Relaxed crystal structures

AcNi5 (P6/mmm), relaxed in r2SCAN:
{"group": "P6/mmm", "cell": {"a": 5.058, "c": 3.944}, "sites": [["Ac", "1a", 0, 0, 0], ["Ni", "2c", "1/3", "2/3", 0], ["Ni", "3g", 0.5, 0, 0.5]]}

PaNi5 (P6/mmm), relaxed in r2SCAN:
{"group": "P6/mmm", "cell": {"a": 4.794, "c": 3.939}, "sites": [["Pa", "1a", 0, 0, 0], ["Ni", "2c", "1/3", "2/3", 0], ["Ni", "3g", 0.5, 0, 0.5]]}
